Relaxed structures from a DFT study of the etch step (*O)3Si(OSi(CH3)3) + HCl(g) → (*O)2SiCl(OSi(CH3)3) + *OH (HCl breaking the Si-O back bond) on amorphous SiO2 with 2.1 OSiMe3 and 2.1 OH per nm²

They can include metastable forms, forms that only their symmetry keeps from distorting, and reference structures, such as a clean host or a free molecule. Many lattices were held, and may come from another functional. Learned potentials proposed many of the starting structures, and made any amorphous part.

A slab (9 C, 1 Cl, 37 H, 60 O and 32 Si atoms), relaxed in r2SCAN+rVV10 with the first 34 atoms held:
139
Lattice="12.0481 0 0 -0.1842 12.0409 0 0 0 27.5" pbc="T T F"
H 6.495 8.504 6
H 1.397 2.37 6.221
H 5.891 4.253 6.189
H 11.44 11.547 6.235
O 0.269 11.591 6.618
O 0.771 2.226 6.933
O 8.161 3.645 7.092
H 10.633 4.226 7.212
Si 6.606 3.958 7.436
Si 6.571 8.685 7.449
Si 0.771 0.764 7.654
O 7.192 10.182 7.743
H 2.94 4.14 7.884
Si 9.444 3.98 8.027
O 5.941 2.668 8.148
O 7.549 7.546 8.092
O 5.076 8.57 8.086
O 2.237 0.405 8.21
O 6.488 5.182 8.481
O 9.145 0.083 8.704
O 11.695 0.874 8.784
O 9.067 5.368 8.81
O 3.884 10.753 8.875
O 9.703 2.679 8.951
Si 7.654 6.183 8.968
Si 7.948 10.878 9
Si 3.326 0.06 9.347
Si 10.2 1.178 9.301
Si 4.285 9.267 9.312
O 8.806 9.659 9.647
O 2.968 8.441 9.835
O 6.863 11.426 10.101
O 5.329 9.28 10.562
O 2.308 11.819 10.685
Si 3.022 4.286 9.324
O 3.037 5.885 9.435
O 4.478 1.16 9.662
Si 5.371 2.513 9.671
O 4.387 3.741 9.995
O 1.807 3.577 10.136
O 7.346 6.43 10.541
Si 2.865 7.009 10.549
O 6.543 2.63 10.804
O 10.343 1.09 10.908
O 1.414 6.761 11.233
Si 9.187 9.488 11.214
O 10.667 10.048 11.443
O 11.769 3.235 11.594
O 4.14 7.018 11.566
Si 1.339 3.292 11.666
O 9.027 7.977 11.721
Si 7.086 11.493 11.704
O 9.069 3.174 11.759
Si 10.469 2.344 11.942
Si 4.974 8.385 11.91
Si 7.628 2.456 12.002
Si 7.696 7.076 11.981
Si 1.998 0.282 12.134
O 7.923 0.868 12.083
O 8.15 10.358 12.107
O 2.013 1.913 12.22
O 0.293 11.862 12.348
O 6.412 7.958 12.504
O 1.782 4.561 12.609
Si 1.199 6.084 12.693
O 5.809 11.306 12.682
Si 11.386 10.638 12.76
O 3.98 9.222 12.874
O 8.04 6.03 13.153
O 11.734 6.017 13.278
O 0.224 9.392 13.289
O 2.711 11.576 13.259
O 10.685 1.832 13.454
O 7.179 2.846 13.516
O 1.908 7.183 13.676
O 10.283 11.243 13.8
Si 3.327 10.241 13.952
Si 1.083 8.462 14.295
Si 5.871 11.332 14.331
Si 10.254 0.68 14.505
H 7.931 10.425 14.454
Si 8.311 6.411 14.734
O 6.123 0.822 14.811
Si 7.342 1.884 14.832
O 8.697 0.979 14.864
Si 11.427 6.296 14.867
O 2.228 9.457 14.868
O 7.07 10.403 14.892
O 4.508 10.721 14.933
O 8.177 7.998 14.979
H 7.349 8.491 14.998
O 9.867 6.123 15.086
O -0.02 7.779 15.277
H 7.364 4.616 15.728
O 7.322 5.586 15.694
O 11.167 0.69 15.819
O 0.182 5.233 15.8
O 7.171 2.805 16.135
H 3.145 5.987 16.073
H 10.582 9.602 16.115
H 11.017 4.052 16.262
H 4.204 3.283 16.578
H 2.4 7.445 16.747
H 1.367 11.03 16.692
Cl 9.977 3.479 16.799
H 9.138 10.384 16.755
C 2.591 6.383 16.927
C 10.203 10.204 16.943
H 5.097 4.72 17.094
H 1.876 3.122 17.161
Si 11.112 11.807 17.201
Si 1.021 5.447 17.254
H 5.244 0.495 17.367
C 4.827 3.698 17.376
C 0.88 11.568 17.51
H 1.565 0.494 17.623
Si 6.37 2.701 17.608
H 3.247 6.32 17.802
H 10.262 9.588 17.847
H 6.926 0.295 17.874
C 1.328 3.728 17.887
C 6.03 0.914 18
H 11.74 7.387 18.016
H 0.381 3.226 18.101
H 4.226 3.743 18.288
H 9.443 0.852 18.423
C -0.082 6.393 18.414
H 1.049 10.997 18.429
C 10.494 0.638 18.638
H 7.734 4.49 18.623
H 11.021 5.868 18.578
H 1.91 3.754 18.813
H 10.979 1.582 18.895
C 7.434 3.48 18.914
H 5.713 0.815 19.044
H 8.34 2.907 19.126
H 0.403 6.526 19.386
H 10.342 12.028 19.518
H 6.86 3.553 19.844

A slab (9 C, 1 Cl, 37 H, 60 O and 32 Si atoms), relaxed in r2SCAN+rVV10 with the first 34 atoms held:
139
Lattice="12.0481 0 0 -0.1842 12.0409 0 0 0 27.5" pbc="T T F"
H 6.495 8.504 6
H 1.397 2.37 6.221
H 5.891 4.253 6.189
H 11.44 11.547 6.235
O 0.269 11.591 6.618
O 0.771 2.226 6.933
O 8.161 3.645 7.092
H 10.633 4.226 7.212
Si 6.606 3.958 7.436
Si 6.571 8.685 7.449
Si 0.771 0.764 7.654
O 7.192 10.182 7.743
H 2.94 4.14 7.884
Si 9.444 3.98 8.027
O 5.941 2.668 8.148
O 7.549 7.546 8.092
O 5.076 8.57 8.086
O 2.237 0.405 8.21
O 6.488 5.182 8.481
O 9.145 0.083 8.704
O 11.695 0.874 8.784
O 9.067 5.368 8.81
O 3.884 10.753 8.875
O 9.703 2.679 8.951
Si 7.654 6.183 8.968
Si 7.948 10.878 9
Si 3.326 0.06 9.347
Si 10.2 1.178 9.301
Si 4.285 9.267 9.312
O 8.806 9.659 9.647
O 2.968 8.441 9.835
O 6.863 11.426 10.101
O 5.329 9.28 10.562
O 2.308 11.819 10.685
Si 2.991 4.283 9.333
O 2.916 5.873 9.493
O 4.46 1.171 9.656
Si 5.346 2.522 9.656
O 4.382 3.767 9.979
O 1.814 3.526 10.149
O 7.384 6.423 10.554
Si 2.896 7.025 10.593
O 6.511 2.602 10.786
O 10.271 1.053 10.909
Si 9.202 9.503 11.208
O 11.699 3.162 11.439
O 1.523 6.948 11.406
O 4.252 6.97 11.498
O 10.655 10.106 11.477
Si 1.248 3.273 11.651
O 9.091 7.977 11.713
Si 7.069 11.464 11.707
O 8.99 3.158 11.76
Si 10.402 2.343 11.9
Si 5.026 8.353 11.888
Si 7.561 2.422 11.998
Si 7.748 7.08 11.984
Si 1.995 0.264 12.148
O 7.883 0.84 12.115
O 8.138 10.329 12.103
O 1.937 1.901 12.241
O 11.318 5.903 12.401
H 10.73 6.667 12.434
O 0.318 11.788 12.445
O 6.473 7.97 12.495
O 1.513 4.584 12.6
Si 0.855 6.092 12.613
O 5.803 11.242 12.693
O 3.978 9.135 12.833
Si 11.305 10.659 12.852
O 8.156 6.096 13.189
O 2.759 11.542 13.23
O 10.668 1.892 13.419
O 7.02 2.803 13.48
O -0.08 9.342 13.499
O 10.195 11.342 13.842
O 1.189 6.995 13.927
Si 3.315 10.161 13.896
Si 5.873 11.218 14.342
Si 10.21 0.798 14.508
Si 0.85 8.478 14.501
H 7.966 10.422 14.482
O 2.189 9.359 14.731
Si 7.233 1.883 14.817
Si 8.438 6.359 14.789
O 6.133 0.698 14.865
O 8.666 1.128 14.891
O 7.092 10.273 14.868
O 4.503 10.589 14.906
O 9.892 7.107 14.955
H 7.121 8.185 15.174
O 7.252 7.26 15.429
H 4.049 3.646 15.551
O 8.584 4.984 15.601
O 11.119 0.874 15.818
H 7.864 4.351 15.757
H 3.937 1.911 15.885
O 0.033 8.276 15.879
O 6.982 2.846 16.083
Si 10.904 7.208 16.228
C 4.109 2.89 16.34
Cl 11.789 5.393 16.538
H 3.288 3.085 17.038
H 8.497 11.541 17.142
Si 5.743 2.967 17.221
H 5.949 5.426 17.293
H 9.793 10.338 17.271
Si 10.883 0.612 17.446
O 10.156 7.706 17.541
H 9.341 2.519 17.689
H 0.636 11.208 17.676
C 9.435 11.3 17.654
H 5.833 0.592 17.891
H 1.243 0.868 17.928
C 5.998 4.616 18.028
C 0.485 0.105 18.13
H 10.986 3.004 18.087
H 7.156 7.414 18.089
C 10.259 2.195 18.193
C 5.964 1.55 18.403
H 6.971 4.675 18.525
H 9.239 5.005 18.569
H 7.612 9.036 18.609
H 9.195 11.161 18.714
H 6.965 1.563 18.846
H 5.227 4.806 18.781
C 7.673 7.975 18.871
Si 9.441 7.429 19.012
H 5.236 1.591 19.219
H 0.254 11.995 19.213
H 10.035 2.079 19.258
C 9.578 5.617 19.409
H 10.613 5.332 19.619
H 7.135 7.828 19.813
H 10.363 9.504 20.004
H 8.974 5.36 20.286
H 11.425 8.125 20.31
C 10.378 8.441 20.261
H 9.949 8.331 21.262

A slab (9 C, 1 Cl, 37 H, 60 O and 32 Si atoms), relaxed in r2SCAN+rVV10 with the first 34 atoms held:
139
Lattice="12.0481 0 0 -0.1842 12.0409 0 0 0 27.5" pbc="T T F"
H 6.495 8.504 6
H 1.397 2.37 6.221
H 5.891 4.253 6.189
H 11.44 11.547 6.235
O 0.269 11.591 6.618
O 0.771 2.226 6.933
O 8.161 3.645 7.092
H 10.633 4.226 7.212
Si 6.606 3.958 7.436
Si 6.571 8.685 7.449
Si 0.771 0.764 7.654
O 7.192 10.182 7.743
H 2.94 4.14 7.884
Si 9.444 3.98 8.027
O 5.941 2.668 8.148
O 7.549 7.546 8.092
O 5.076 8.57 8.086
O 2.237 0.405 8.21
O 6.488 5.182 8.481
O 9.145 0.083 8.704
O 11.695 0.874 8.784
O 9.067 5.368 8.81
O 3.884 10.753 8.875
O 9.703 2.679 8.951
Si 7.654 6.183 8.968
Si 7.948 10.878 9
Si 3.326 0.06 9.347
Si 10.2 1.178 9.301
Si 4.285 9.267 9.312
O 8.806 9.659 9.647
O 2.968 8.441 9.835
O 6.863 11.426 10.101
O 5.329 9.28 10.562
O 2.308 11.819 10.685
Si 3.016 4.296 9.331
O 3.011 5.893 9.454
O 4.473 1.163 9.661
Si 5.365 2.515 9.666
O 4.388 3.749 9.992
O 1.81 3.591 10.157
O 7.318 6.432 10.532
Si 2.849 7.017 10.572
O 6.54 2.613 10.796
O 10.34 1.092 10.908
Si 9.206 9.476 11.212
O 1.408 6.78 11.28
O 10.685 10.019 11.487
O 11.742 3.261 11.559
O 4.142 7.02 11.569
Si 1.311 3.314 11.679
O 9.009 7.964 11.717
Si 7.104 11.478 11.7
O 9.048 3.168 11.778
Si 10.462 2.355 11.932
Si 4.961 8.396 11.907
Si 7.612 2.434 12.001
Si 7.662 7.087 11.963
Si 2.014 0.289 12.143
O 7.935 0.852 12.085
O 8.182 10.357 12.102
O 1.979 1.923 12.224
O 0.327 11.821 12.382
O 6.408 7.997 12.501
O 1.713 4.577 12.647
O 5.845 11.26 12.689
Si 1.176 6.121 12.754
O 3.954 9.243 12.84
Si 11.402 10.617 12.808
O 7.946 6.033 13.143
O 2.771 11.623 13.268
O 10.725 1.842 13.433
O 11.718 6.131 13.357
O 0.213 9.369 13.369
O 7.111 2.794 13.502
O 1.953 7.199 13.708
O 10.301 11.268 13.837
Si 3.364 10.266 13.947
Si 5.955 11.226 14.334
Si 1.147 8.475 14.357
H 8.023 10.357 14.411
Si 10.298 0.726 14.516
H 4.496 3.783 14.666
Si 8.292 6.344 14.713
Si 7.338 1.863 14.835
O 9.735 7.086 14.781
O 7.157 10.242 14.826
O 6.228 0.696 14.853
O 8.757 1.081 14.905
Si 11.249 6.545 14.887
O 2.274 9.506 14.879
O 4.582 10.645 14.928
H 7.063 8.247 15.041
H 5.316 5.229 15.28
O 7.175 7.341 15.377
O 0.13 7.801 15.414
C 4.723 4.355 15.572
O 8.438 5.026 15.588
H 7.818 4.291 15.73
O 11.208 0.795 15.828
O 11.449 5.303 15.863
H 3.774 4.731 15.968
O 7.053 2.805 16.113
H 10.601 9.704 16.149
H 4.175 1.312 16.444
H 1.391 11.078 16.609
Si 5.602 3.311 16.838
H 9.16 10.515 16.789
H 0.699 2.79 16.851
C 10.224 10.319 16.97
H 1.905 4.052 17.135
H 7.517 7.606 17.088
Si 11.176 11.898 17.21
C 4.586 1.831 17.313
C 0.961 3.633 17.498
Si 11.667 4.923 17.47
C 0.944 11.6 17.458
H 1.666 0.502 17.594
H 9.674 3.455 17.576
H 5.166 1.107 17.893
H 3.746 2.159 17.936
H 10.273 9.709 17.878
H 6.735 5.15 18.048
H 1.071 6.879 17.977
C 10.067 4.29 18.163
H 9.315 5.083 18.16
C 6.125 4.285 18.321
H 11.42 7.233 18.314
Cl 7.846 7.776 18.347
H 1.118 10.986 18.348
C 0.145 6.46 18.38
H 9.592 1.055 18.467
H 1.133 3.249 18.508
C 10.641 0.796 18.642
H 11.186 1.721 18.839
H 5.252 4.659 18.867
H 6.712 3.669 19.009
H 10.198 3.95 19.195
H 0.305 6.242 19.441
H 10.684 0.181 19.548

A slab (9 C, 1 Cl, 37 H, 60 O and 32 Si atoms), relaxed in r2SCAN+rVV10 with the first 34 atoms held:
139
Lattice="12.0481 0 0 -0.1842 12.0409 0 0 0 27.5" pbc="T T F"
H 6.495 8.504 6
H 1.397 2.37 6.221
H 5.891 4.253 6.189
H 11.44 11.547 6.235
O 0.269 11.591 6.618
O 0.771 2.226 6.933
O 8.161 3.645 7.092
H 10.633 4.226 7.212
Si 6.606 3.958 7.436
Si 6.571 8.685 7.449
Si 0.771 0.764 7.654
O 7.192 10.182 7.743
H 2.94 4.14 7.884
Si 9.444 3.98 8.027
O 5.941 2.668 8.148
O 7.549 7.546 8.092
O 5.076 8.57 8.086
O 2.237 0.405 8.21
O 6.488 5.182 8.481
O 9.145 0.083 8.704
O 11.695 0.874 8.784
O 9.067 5.368 8.81
O 3.884 10.753 8.875
O 9.703 2.679 8.951
Si 7.654 6.183 8.968
Si 7.948 10.878 9
Si 3.326 0.06 9.347
Si 10.2 1.178 9.301
Si 4.285 9.267 9.312
O 8.806 9.659 9.647
O 2.968 8.441 9.835
O 6.863 11.426 10.101
O 5.329 9.28 10.562
O 2.308 11.819 10.685
Si 3.012 4.292 9.329
O 3.02 5.889 9.449
O 4.475 1.16 9.661
Si 5.363 2.514 9.664
O 4.38 3.742 9.995
O 1.8 3.589 10.149
O 7.327 6.421 10.536
Si 2.855 7.016 10.563
O 6.547 2.62 10.782
O 10.341 1.091 10.909
Si 9.198 9.47 11.214
O 1.403 6.792 11.25
O 10.681 10.013 11.478
O 11.741 3.251 11.581
O 4.139 7.019 11.568
Si 1.31 3.314 11.674
O 9.006 7.961 11.725
Si 7.099 11.482 11.7
O 9.052 3.165 11.793
Si 10.462 2.342 11.947
Si 4.965 8.392 11.908
Si 7.61 2.437 11.991
Si 7.665 7.071 11.973
Si 2.011 0.289 12.142
O 7.936 0.856 12.072
O 8.171 10.354 12.104
O 1.982 1.925 12.221
O 0.321 11.823 12.377
O 6.409 7.982 12.497
O 1.709 4.593 12.622
Si 1.168 6.138 12.721
O 5.839 11.284 12.693
O 3.964 9.244 12.846
Si 11.4 10.613 12.796
O 7.959 6.015 13.155
O 11.706 6.168 13.305
O 2.764 11.618 13.264
O 0.215 9.369 13.363
O 10.717 1.822 13.452
O 7.083 2.802 13.482
O 1.955 7.201 13.685
O 10.285 11.252 13.815
Si 3.361 10.265 13.949
Si 1.149 8.473 14.347
H 7.977 10.341 14.331
Si 5.934 11.256 14.34
Si 10.243 0.692 14.508
H 4.395 3.5 14.604
Si 8.287 6.364 14.728
Si 7.301 1.875 14.816
O 9.742 7.085 14.782
O 7.152 10.296 14.834
O 6.165 0.734 14.863
O 8.696 1.056 14.85
H 1.911 3.617 14.909
H 5.335 4.977 14.875
Si 11.254 6.544 14.854
O 2.271 9.503 14.88
O 4.568 10.659 14.934
H 7.074 8.242 15.17
H 0.614 2.486 15.329
C 4.71 4.223 15.364
O 7.147 7.3 15.379
O 0.141 7.783 15.401
O 8.485 5.042 15.626
C 1.349 3.183 15.739
H 7.886 4.279 15.732
H 3.815 4.732 15.731
O 11.463 5.272 15.789
O 11.07 0.727 15.876
H 10.73 9.654 16.045
O 7.082 2.837 16.094
H 2.05 2.6 16.346
H 9.135 10.176 16.603
H 2.287 6.219 16.664
H 4.347 1.289 16.768
Si 5.629 3.42 16.766
Si 0.5 4.479 16.766
C 10.199 10.144 16.862
H 1.205 11.353 17.147
H 9.084 5.769 17.299
Si 10.838 11.839 17.273
C 1.712 5.718 17.449
C 4.725 1.984 17.522
H 6.529 5.573 17.606
H 10.716 3.151 17.684
H 10.288 9.489 17.735
C 0.54 11.799 17.894
H 8.923 0.892 17.978
C 6.116 4.662 18.049
H 1.189 6.493 18.019
H 1.093 0.765 18.11
H 3.876 2.341 18.115
C 11.566 3.684 18.12
H 2.425 5.231 18.124
H 5.383 1.426 18.195
Cl 9.364 6.546 18.306
C 9.834 0.562 18.488
H 5.236 4.955 18.631
H 0.122 2.959 18.673
H 6.855 4.26 18.749
H 11.175 4.417 18.829
H 0.624 11.205 18.809
H 10.243 1.417 19.028
H 9.355 11.849 19.226

A slab (9 C, 1 Cl, 37 H, 60 O and 32 Si atoms), relaxed in r2SCAN+rVV10 with the first 34 atoms held:
139
Lattice="12.0481 0 0 -0.1842 12.0409 0 0 0 27.5" pbc="T T F"
H 6.495 8.504 6
H 1.397 2.37 6.221
H 5.891 4.253 6.189
H 11.44 11.547 6.235
O 0.269 11.591 6.618
O 0.771 2.226 6.933
O 8.161 3.645 7.092
H 10.633 4.226 7.212
Si 6.606 3.958 7.436
Si 6.571 8.685 7.449
Si 0.771 0.764 7.654
O 7.192 10.182 7.743
H 2.94 4.14 7.884
Si 9.444 3.98 8.027
O 5.941 2.668 8.148
O 7.549 7.546 8.092
O 5.076 8.57 8.086
O 2.237 0.405 8.21
O 6.488 5.182 8.481
O 9.145 0.083 8.704
O 11.695 0.874 8.784
O 9.067 5.368 8.81
O 3.884 10.753 8.875
O 9.703 2.679 8.951
Si 7.654 6.183 8.968
Si 7.948 10.878 9
Si 3.326 0.06 9.347
Si 10.2 1.178 9.301
Si 4.285 9.267 9.312
O 8.806 9.659 9.647
O 2.968 8.441 9.835
O 6.863 11.426 10.101
O 5.329 9.28 10.562
O 2.308 11.819 10.685
Cl 11.472 7.702 8.695
H 10.684 6.705 8.899
Si 3.015 4.298 9.331
O 3.021 5.894 9.451
O 4.474 1.161 9.661
Si 5.365 2.514 9.667
O 4.386 3.746 9.991
O 1.808 3.603 10.165
O 7.336 6.428 10.531
Si 2.854 7.017 10.57
O 6.542 2.613 10.795
O 10.34 1.093 10.907
Si 9.218 9.472 11.204
O 1.424 6.773 11.29
O 10.692 10.031 11.476
O 11.742 3.256 11.568
O 4.15 7.018 11.566
Si 1.311 3.315 11.686
O 9.025 7.961 11.713
Si 7.109 11.47 11.701
O 9.047 3.163 11.786
Si 10.462 2.349 11.939
Si 4.972 8.39 11.907
Si 7.61 2.426 12.003
Si 7.679 7.082 11.966
Si 2.019 0.291 12.143
O 7.94 0.846 12.081
O 8.188 10.348 12.102
O 1.987 1.925 12.226
O 0.329 11.832 12.384
O 6.421 7.988 12.496
O 1.703 4.572 12.665
O 5.853 11.257 12.696
Si 1.178 6.121 12.76
O 3.966 9.236 12.847
Si 11.412 10.617 12.797
O 7.975 6.013 13.124
O 11.709 6.156 13.338
O 0.236 9.37 13.342
O 2.775 11.618 13.263
O 10.725 1.827 13.437
O 7.099 2.777 13.503
O 1.953 7.19 13.726
O 10.312 11.251 13.838
Si 3.369 10.263 13.946
H 7.983 10.272 14.338
Si 5.956 11.22 14.342
Si 1.148 8.479 14.35
Si 10.29 0.705 14.512
H 4.318 3.412 14.679
Si 8.304 6.269 14.714
Si 7.334 1.849 14.836
O 9.723 7.069 14.801
O 7.156 10.242 14.839
O 6.215 0.692 14.869
O 8.749 1.06 14.895
H 5.271 4.891 14.882
Si 11.247 6.559 14.873
O 2.276 9.506 14.879
O 4.577 10.649 14.935
H 7.02 8.07 15.202
C 4.664 4.149 15.412
O 7.135 7.135 15.423
O 0.109 7.83 15.402
O 8.565 4.889 15.472
H 7.912 4.217 15.727
O 11.183 0.771 15.838
H 3.781 4.672 15.794
O 11.508 5.316 15.836
O 7.073 2.789 16.123
H 10.515 9.677 16.191
H 1.315 10.984 16.612
H 0.601 2.676 16.738
H 4.408 1.205 16.802
Si 5.626 3.362 16.796
H 9.083 10.539 16.776
H 1.911 3.848 16.914
C 10.134 10.316 16.991
Si 11.13 11.874 17.217
C 0.971 3.5 17.354
Si 11.777 4.884 17.414
C 0.888 11.524 17.461
H 1.637 0.412 17.585
C 4.715 1.934 17.557
H 9.721 3.525 17.61
H 6.637 5.469 17.605
H 1.36 6.695 17.891
H 10.155 9.727 17.915
H 3.813 2.292 18.064
C 6.151 4.605 18.068
C 10.165 4.353 18.168
H 9.446 5.178 18.153
H 5.331 1.415 18.298
C 0.42 6.351 18.332
H 11.771 7.194 18.314
H 1.194 3.11 18.352
H 1.051 10.912 18.353
H 9.586 1.08 18.484
H 5.282 4.973 18.623
C 10.631 0.8 18.65
H 11.198 1.716 18.828
H 6.848 4.163 18.786
H 10.298 4.036 19.207
H 0.611 6.097 19.379
H 10.672 0.197 19.563

A slab (9 C, 1 Cl, 37 H, 60 O and 32 Si atoms), relaxed in r2SCAN+rVV10 with the first 34 atoms held:
139
Lattice="12.0481 0 0 -0.1842 12.0409 0 0 0 27.5" pbc="T T F"
H 6.495 8.504 6
H 1.397 2.37 6.221
H 5.891 4.253 6.189
H 11.44 11.547 6.235
O 0.269 11.591 6.618
O 0.771 2.226 6.933
O 8.161 3.645 7.092
H 10.633 4.226 7.212
Si 6.606 3.958 7.436
Si 6.571 8.685 7.449
Si 0.771 0.764 7.654
O 7.192 10.182 7.743
H 2.94 4.14 7.884
Si 9.444 3.98 8.027
O 5.941 2.668 8.148
O 7.549 7.546 8.092
O 5.076 8.57 8.086
O 2.237 0.405 8.21
O 6.488 5.182 8.481
O 9.145 0.083 8.704
O 11.695 0.874 8.784
O 9.067 5.368 8.81
O 3.884 10.753 8.875
O 9.703 2.679 8.951
Si 7.654 6.183 8.968
Si 7.948 10.878 9
Si 3.326 0.06 9.347
Si 10.2 1.178 9.301
Si 4.285 9.267 9.312
O 8.806 9.659 9.647
O 2.968 8.441 9.835
O 6.863 11.426 10.101
O 5.329 9.28 10.562
O 2.308 11.819 10.685
Si 3.021 4.282 9.32
O 3.035 5.88 9.433
O 4.475 1.159 9.661
Si 5.364 2.512 9.663
O 4.385 3.742 9.997
O 1.809 3.551 10.114
O 7.35 6.417 10.543
Si 2.858 7.008 10.541
O 6.544 2.624 10.779
O 10.329 1.09 10.91
O 1.386 6.775 11.185
Si 9.178 9.501 11.222
O 11.755 3.233 11.546
O 10.641 10.085 11.503
Si 1.324 3.284 11.641
O 4.13 7.012 11.562
O 9.051 3.186 11.744
O 9.032 7.982 11.703
Si 7.075 11.502 11.706
Si 10.454 2.361 11.924
Si 4.981 8.37 11.906
Si 7.614 2.461 11.983
Si 7.715 7.071 11.975
Si 1.993 0.274 12.138
O 7.919 0.875 12.087
O 8.127 10.356 12.111
O 1.998 1.911 12.222
O 0.286 11.867 12.375
O 6.418 7.93 12.501
O 1.737 4.575 12.562
Si 1.139 6.094 12.636
O 5.798 11.335 12.687
Si 11.353 10.677 12.825
O 4.002 9.21 12.88
O 8.105 6.032 13.145
O 11.666 6.041 13.205
O 2.701 11.545 13.257
O 10.673 1.893 13.448
O 0.152 9.427 13.398
O 7.114 2.876 13.471
O 1.855 7.182 13.627
O 10.274 11.331 13.871
Si 3.328 10.212 13.959
Si 1.046 8.437 14.317
Si 5.864 11.354 14.337
Si 10.224 0.786 14.536
H 7.964 10.561 14.488
H 3.347 5.195 14.75
Si 8.386 6.428 14.715
O 6.108 0.843 14.831
Si 7.282 1.956 14.812
Si 11.466 6.193 14.837
O 8.664 1.099 14.867
H 2.914 3.49 14.943
O 8.39 8.029 14.911
O 2.238 9.399 14.86
O 7.091 10.44 14.885
O 4.51 10.715 14.933
H 7.584 8.563 14.958
O 9.901 5.968 15.147
O -0.031 7.687 15.282
C 3.094 4.425 15.483
O 0.289 5.091 15.604
H 7.21 4.752 15.691
O 7.325 5.718 15.688
H 1.507 11.808 15.701
O 11.067 0.898 15.888
H 10.832 9.757 16.021
O 7.093 2.938 16.075
H 3.977 4.283 16.116
Si 1.649 4.908 16.554
H 2.423 7.272 16.799
C 1.295 11.87 16.772
H 4.262 2.093 16.941
C 10.675 10.284 16.963
H 9.836 5.464 17.065
H 9.591 10.395 17.091
Si 11.508 11.942 17.077
H 1.978 0.724 17.152
H 0.808 2.709 17.19
H 1.759 11.002 17.25
H 5.162 0.645 17.384
C 2.021 6.494 17.456
C 4.993 1.692 17.649
Si 6.564 2.691 17.662
C 1.247 3.544 17.742
H 5.482 4.912 17.845
H 11.026 9.625 17.764
H 1.129 6.891 17.95
H 8.121 0.819 18.018
H 2.773 6.303 18.228
H 2.139 3.181 18.261
Cl 9.998 5.319 18.341
C 6.257 4.367 18.39
H 7.158 4.984 18.387
C 7.926 1.772 18.522
H 8.853 2.352 18.514
H 0.519 3.87 18.489
H 4.539 1.715 18.646
C 11.334 0.624 18.753
H 11.462 1.708 18.779
H 10.32 0.392 19.084
H 5.924 4.258 19.428
H 12.028 0.193 19.483
H 7.671 1.551 19.563

A slab (9 C, 1 Cl, 37 H, 60 O and 32 Si atoms), relaxed in r2SCAN+rVV10 with the first 34 atoms held:
139
Lattice="12.0481 0 0 -0.1842 12.0409 0 0 0 27.5" pbc="T T F"
H 6.495 8.504 6
H 1.397 2.37 6.221
H 5.891 4.253 6.189
H 11.44 11.547 6.235
O 0.269 11.591 6.618
O 0.771 2.226 6.933
O 8.161 3.645 7.092
H 10.633 4.226 7.212
Si 6.606 3.958 7.436
Si 6.571 8.685 7.449
Si 0.771 0.764 7.654
O 7.192 10.182 7.743
H 2.94 4.14 7.884
Si 9.444 3.98 8.027
O 5.941 2.668 8.148
O 7.549 7.546 8.092
O 5.076 8.57 8.086
O 2.237 0.405 8.21
O 6.488 5.182 8.481
O 9.145 0.083 8.704
O 11.695 0.874 8.784
O 9.067 5.368 8.81
O 3.884 10.753 8.875
O 9.703 2.679 8.951
Si 7.654 6.183 8.968
Si 7.948 10.878 9
Si 3.326 0.06 9.347
Si 10.2 1.178 9.301
Si 4.285 9.267 9.312
O 8.806 9.659 9.647
O 2.968 8.441 9.835
O 6.863 11.426 10.101
O 5.329 9.28 10.562
O 2.308 11.819 10.685
Si 2.998 4.291 9.334
O 2.949 5.883 9.485
O 4.461 1.169 9.653
Si 5.347 2.519 9.655
O 4.381 3.761 9.981
O 1.81 3.564 10.16
O 7.385 6.445 10.545
Si 2.906 7.027 10.594
O 6.517 2.601 10.775
O 10.276 1.038 10.905
Si 9.193 9.513 11.212
O 11.694 3.165 11.437
O 1.518 6.928 11.387
O 4.246 6.984 11.518
O 10.639 10.13 11.482
O 9 3.154 11.726
Si 1.244 3.28 11.654
O 9.102 7.984 11.719
Si 7.06 11.477 11.71
Si 10.401 2.329 11.885
Si 5.038 8.362 11.903
Si 7.566 2.435 11.991
Si 7.763 7.076 11.984
Si 1.987 0.269 12.143
O 7.882 0.851 12.12
O 8.12 10.329 12.106
O 1.942 1.91 12.232
H 10.757 6.705 12.269
O 11.307 5.924 12.422
O 0.3 11.819 12.429
O 6.483 7.947 12.507
O 1.483 4.582 12.63
Si 0.857 6.102 12.612
O 5.788 11.261 12.683
O 4 9.147 12.86
Si 11.288 10.694 12.854
O 8.203 6.029 13.108
O 2.734 11.539 13.227
O 10.674 1.899 13.408
O 7.029 2.86 13.458
O -0.075 9.377 13.485
O 10.182 11.375 13.846
O 1.185 7.015 13.918
Si 3.318 10.177 13.911
H 10.406 4.184 14.158
Si 5.868 11.283 14.34
H 7.9 10.331 14.359
Si 10.188 0.83 14.521
Si 0.836 8.5 14.492
O 9.556 4.274 14.597
Si 8.829 5.722 14.582
O 2.185 9.363 14.738
O 6.11 0.783 14.806
Si 7.225 1.961 14.816
O 8.658 1.206 14.911
H 3.965 2.496 14.907
O 7.102 10.404 14.895
O 4.49 10.661 14.912
H 4.329 4.228 14.982
O 9.867 6.928 14.988
C 4.083 3.347 15.584
O 7.652 5.644 15.686
O 11.124 0.917 15.81
O -0.033 8.289 15.838
H 7.366 4.733 15.881
O 6.884 2.91 16.082
H 3.112 3.534 16.055
Si 10.866 7.214 16.247
Cl 11.824 5.463 16.712
Si 5.387 3.034 16.873
H 4.855 0.624 17.172
H 7.053 7.69 17.237
H 9.644 10.466 17.289
H 8.496 11.813 17.29
Si 11.017 0.602 17.442
H 0.577 10.944 17.425
H 5.791 5.406 17.516
O 10.097 7.785 17.516
H 1.429 0.52 17.695
C 9.432 11.448 17.724
C 5.08 1.468 17.828
H 9.784 2.686 17.907
C 0.411 11.895 17.941
C 5.533 4.476 18.03
H 7.418 9.243 18
H 8.614 5.107 18.144
H 11.512 2.92 18.162
C 7.362 8.164 18.174
C 10.689 2.214 18.303
H 5.948 1.204 18.44
H 4.23 1.602 18.506
H 4.575 4.631 18.537
Si 8.996 7.485 18.729
H 6.289 4.295 18.799
H 9.261 11.303 18.795
H 6.582 7.981 18.92
C 8.937 5.65 19.036
H 0.444 11.699 19.017
H 9.92 5.266 19.326
H 10.55 2.071 19.38
H 8.236 5.419 19.845
H 9.812 9.419 20.048
C 9.646 8.356 20.24
H 10.598 7.922 20.56
H 8.943 8.273 21.075
